Relaxed structures from a DFT study of these cases:
- the reaction O-H* + Ru(EtCp)2 → O-Ru(EtCp)* + EtCpH (Ru(EtCp)2 = bis(ethylcyclopentadienyl)ruthenium) at a full inhibitor layer of acetylacetone (enol) (bound by Hacac → C5H7O2* + H*; 0.7 per nm²) on amorphous SiO2 with 4.1 OH per nm²
- bis(ethylcyclopentadienyl)ruthenium adsorbed on a full inhibitor layer of acetylacetone (enol) (bound by Hacac → C5H7O2* + H*; 0.7 per nm²) on amorphous SiO2 with 4.1 OH per nm²

They can include metastable forms and reference structures, such as a clean host or a free molecule. Learned potentials proposed many of the starting structures, and made any amorphous part.

A slab (C19H38O62RuSi29), relaxed in r2SCAN+rVV10 with the first 34 atoms held:
149
Lattice="12.0481 0 0 -0.1842 12.0409 0 0 0 30" pbc="T T F"
H 6.495 8.504 6
H 1.397 2.37 6.221
H 5.891 4.253 6.189
H 11.44 11.547 6.236
O 0.269 11.591 6.618
O 0.771 2.226 6.933
O 8.161 3.645 7.092
H 10.633 4.226 7.212
Si 6.606 3.958 7.436
Si 6.571 8.685 7.449
Si 0.771 0.764 7.654
O 7.192 10.182 7.744
H 2.94 4.14 7.884
Si 9.444 3.98 8.027
O 5.941 2.668 8.148
O 7.549 7.546 8.092
O 5.076 8.57 8.086
O 2.237 0.405 8.21
O 6.488 5.182 8.481
O 9.145 0.083 8.704
O 11.695 0.874 8.784
O 9.067 5.368 8.81
O 3.884 10.753 8.875
O 9.703 2.679 8.951
Si 7.654 6.183 8.968
Si 7.948 10.878 9.001
Si 3.326 0.06 9.346
Si 10.2 1.178 9.301
Si 4.285 9.267 9.312
O 8.806 9.659 9.647
O 2.968 8.441 9.835
O 6.863 11.426 10.101
O 5.329 9.28 10.562
O 2.308 11.819 10.685
Si 2.937 4.267 9.331
Si 5.321 2.542 9.649
O 2.728 5.834 9.624
O 4.447 1.183 9.651
O 1.776 3.364 10.016
O 4.349 3.79 9.96
O 7.332 6.415 10.539
Si 2.902 7.044 10.654
O 6.478 2.628 10.781
O 10.305 1.102 10.912
Si 9.199 9.482 11.228
O 11.683 3.282 11.442
O 4.325 6.973 11.441
Si 1.253 3.207 11.544
O 10.663 9.99 11.636
O 8.963 3.214 11.691
O 1.687 7.006 11.718
O 9.026 7.958 11.696
Si 7.085 11.5 11.701
Si 10.385 2.427 11.861
Si 5.032 8.37 11.891
Si 7.544 2.467 11.981
Si 7.698 7.071 11.962
Si 1.962 0.226 12.137
O 7.89 0.887 12.094
O 8.152 10.364 12.095
O 1.859 1.847 12.197
O 1.777 4.443 12.436
O 6.472 8.006 12.513
O 0.3 11.74 12.463
O 5.811 11.282 12.675
O 3.97 9.123 12.849
Si 1.502 5.954 12.946
Si 11.261 10.673 12.982
O 8.005 6.036 13.157
O 2.785 11.585 13.211
O 10.613 2.036 13.401
O 7.023 2.87 13.457
O -0.024 6.08 13.473
O 10.108 11.489 13.822
O -0.145 9.552 13.919
Si 3.325 10.203 13.879
O 2.569 6.205 14.137
Si 5.883 11.298 14.322
H 2.708 7.11 14.432
H 7.978 10.519 14.403
Si 10.16 0.933 14.486
Si 8.39 6.399 14.704
O 9.873 7.075 14.702
O 2.171 9.455 14.691
O 6.128 0.78 14.825
Si 7.192 2 14.837
O 7.13 10.383 14.849
O 8.653 1.275 14.938
Si 11.379 6.536 14.881
O 4.528 10.63 14.878
H 7.12 8.25 15.05
Si 0.678 9.221 15.346
O 7.323 7.377 15.408
O 8.461 5.03 15.587
O 0.246 7.667 15.574
O 11.122 1.066 15.787
H 3.884 1.208 15.758
H 11.715 0.324 15.94
H 11.932 4.585 15.903
H 9.367 4.82 15.871
O 11.229 5.239 15.878
O 6.877 2.914 16.116
H 7.323 3.782 16.08
O 11.621 10.276 16.193
C 3.489 1.372 16.748
H 9.076 10.046 16.904
O 1.647 9.14 16.957
H 2.032 11.607 17.097
H 6.683 11.799 17.111
H 4.438 3.305 17.33
C 11.127 10.059 17.398
H 9.691 11.624 17.36
C 2.607 0.506 17.461
C 3.782 2.487 17.587
C 9.747 10.56 17.601
C 1.161 9.116 18.128
C 6.251 11.828 18.098
H 5.11 9.91 18.199
C 11.863 9.439 18.377
H 11.683 0.84 18.481
Ru 4.489 0.665 18.558
H 9.401 10.398 18.619
C 5.417 10.827 18.68
C 2.347 1.077 18.751
C 3.075 2.309 18.815
H 7.167 1.74 18.902
H 2.733 7.964 18.966
C 6.602 0.832 19.054
C 2.117 8.824 19.229
H 2.786 9.689 19.312
H 11.448 9.328 19.368
C 12.005 1.093 19.492
H 11.97 2.181 19.575
H 3.077 2.989 19.655
C 1.371 0.574 19.763
H 1.181 11.522 19.755
C 5.076 11.257 20.002
C 5.878 0.487 20.24
H 11.283 0.675 20.198
H 1.617 8.665 20.181
H 4.475 10.708 20.711
H 1.69 0.875 20.765
H 6.066 2.322 21.275
C 5.873 1.272 21.514
H 3.737 1.495 21.722
H 6.717 0.941 22.133
C 4.585 1.154 22.317
H 4.391 0.121 22.611
H 4.634 1.752 23.229
